Relaxed structures from a DFT study of an interstitial O2 molecule in amorphous In-Zn oxide (In:Zn = 2:1)

They can include metastable forms and reference structures, such as a clean host or a free molecule. Learned potentials proposed many of the starting structures, and made any amorphous part.

A periodic cell (In48O98Zn24, charge -2), relaxed in HSE06:
170
Lattice="13.0123 0 0 0 13.0123 0 0 0 13.0123" pbc="T T T"
O 3.761 1.395 0.58
O 10.809 6.638 0.561
In 3.043 12.364 0.608
In 9.191 2.767 0.893
Zn 5.843 4.937 0.948
In 4.249 9.372 0.873
O 0.987 5.589 1.041
O 2.781 7.929 0.952
O 7.753 11.065 0.958
Zn 7.326 0.09 1.205
O 7.191 6.369 1.176
Zn 9.703 10.97 1.227
Zn 1.268 9.322 1.4
O 0.138 12.092 1.444
O 0.917 2.29 1.484
In 12.128 0.993 1.587
O 11.169 2.888 1.643
O 4.024 5.518 1.648
In 7.488 8.844 1.563
O 2.798 10.599 1.8
In 12.969 4.07 2.153
O 10.425 12.671 2.183
O 8.135 1.414 2.342
O 5.595 3.12 2.278
O 8.546 4.101 2.339
O 5.622 12.593 2.27
In 11.215 7.501 2.369
O 10.781 9.793 2.362
O 0.408 7.981 2.54
In 4.605 1.306 2.58
In 2.203 6.724 2.617
O 5.486 9.111 2.565
O 2.779 0.173 2.705
O 9.001 7.802 2.678
In 12.001 11.428 3.033
O 11.688 5.428 3.101
In 7.969 6.01 3.194
Zn 5.997 11.002 3.208
Zn 7.27 2.886 3.321
Zn 10.355 3.934 3.353
In 4.378 4.393 3.449
Zn 9.393 0.632 3.625
O 12.616 0.605 3.715
O 7.731 10.234 3.692
In 1.541 1.5 3.795
In 2.69 11.444 3.811
O 0.513 3.283 4.012
O 6.139 5.32 4.034
O 0.829 10.57 3.983
O 2.619 5.31 4.076
O 3.711 2.415 4.204
In 9.644 9.341 4.212
O 2.673 7.974 4.337
Zn 4.553 8.709 4.276
O 11.347 8.063 4.429
O 10.204 2.284 4.567
O 9.346 5.143 4.602
In 0.471 8.413 4.62
O 4.422 10.682 4.647
O 11.272 11.048 4.92
O 7.672 7.236 5.021
O 7.021 2.578 5.212
Zn 0.894 4.657 5.207
O 8.606 12.684 5.184
Zn 11.893 1.617 5.328
O 1.812 13.003 5.371
O 8.965 7.575 5.516
Zn 7.549 10.929 5.482
In 10.93 6.309 5.561
O 0.126 6.504 5.653
In 0.137 11.549 5.808
O 5.485 0.173 5.913
In 3.243 6.409 5.871
O 5.026 7.553 5.856
In 4.93 2.324 5.973
In 9.081 3.601 5.979
In 6.447 5.823 6.073
O 9.151 10.051 6.171
O 4.655 4.586 6.361
O 0.531 9.443 6.408
In 7.443 0.815 6.534
Zn 4.858 11.495 6.472
O 10.954 4.471 6.553
In 10.095 11.88 6.565
O 11.839 0.051 6.746
O 0.197 2.391 6.686
O 1.95 4.995 6.76
O 6.576 10.458 7.123
In 1.517 0.86 7.345
O 7.747 4.75 7.293
O 8.858 2.173 7.41
O 3.269 2.021 7.54
Zn 0.863 6.552 7.517
O 10.856 7.494 7.525
In 9.02 8.526 7.522
O 2.641 7.558 7.621
In 5.513 8.676 7.581
Zn 12.032 9.047 7.603
O 1.13 11.665 7.691
O 5.984 1.98 7.778
Zn 3.226 4.004 7.755
O 7.265 7.431 7.775
O 4.021 10.266 7.754
In 12.118 3.606 7.926
In 2.011 9.638 7.903
O 11.135 10.648 8.016
O 8.574 12.581 7.963
Zn 7.284 3.165 8.491
O 0.031 5.265 8.781
In 12.28 12.104 8.814
O 0.286 8.141 8.86
In 4.603 1.055 9.03
Zn 9.498 1.307 8.977
In 7.862 5.963 9.134
In 7.52 11.13 9.054
O 0.523 0.803 9.256
O 5.067 7.639 9.278
O 8.783 9.446 9.397
O 3.225 12.555 9.409
O 3.084 4.957 9.454
In 11.581 6.748 9.513
O 11.067 2.928 9.595
O 9.844 5.642 9.561
O 5.932 12.514 9.574
In 3.146 7.153 9.703
O 6.548 4.476 9.83
O 10.785 0.2 9.93
O 2.592 9.366 9.98
In 4.21 10.855 9.985
O 8.008 2.077 10.093
O 6.052 9.968 10.383
Zn 1.669 12.657 10.42
O 0.222 11.206 10.498
In 1.16 4.778 10.582
In 12.25 1.634 10.7
O 4.432 2.255 10.669
Zn 7.147 0.55 10.826
In 4.654 4.353 10.839
O 11.484 8.35 10.845
In 0.571 8.961 10.823
Zn 10.489 4.346 10.854
O 7.738 6.811 11.05
O 8.197 11.74 11.038
In 6.037 7.902 11.126
O 12.171 5.353 11.237
O 1.639 6.839 11.193
In 9.762 9.408 11.244
O 0.709 2.882 11.272
Zn 7.591 3.565 11.322
O 4.515 6.445 11.578
In 9.865 12.819 11.792
O 2.818 4.184 12.098
In 6.474 11.073 12.236
O 1.655 0.116 12.282
O 9.146 4.301 12.295
Zn 5.238 1.853 12.421
O 4.218 11.03 12.396
O 10.636 10.986 12.416
O 6.235 0.186 12.517
O 11.785 0.609 12.466
O 5.999 3.691 12.479
In 12.749 11.586 12.52
O 8.75 1.217 12.687
In 2.05 2.292 12.729
O 0.538 9.668 12.735
In 8.838 6.458 12.828
In 2.908 6.1 12.892
Zn 12.478 6.123 12.915
O 8.808 8.604 12.874
O 6.038 8.994 12.928
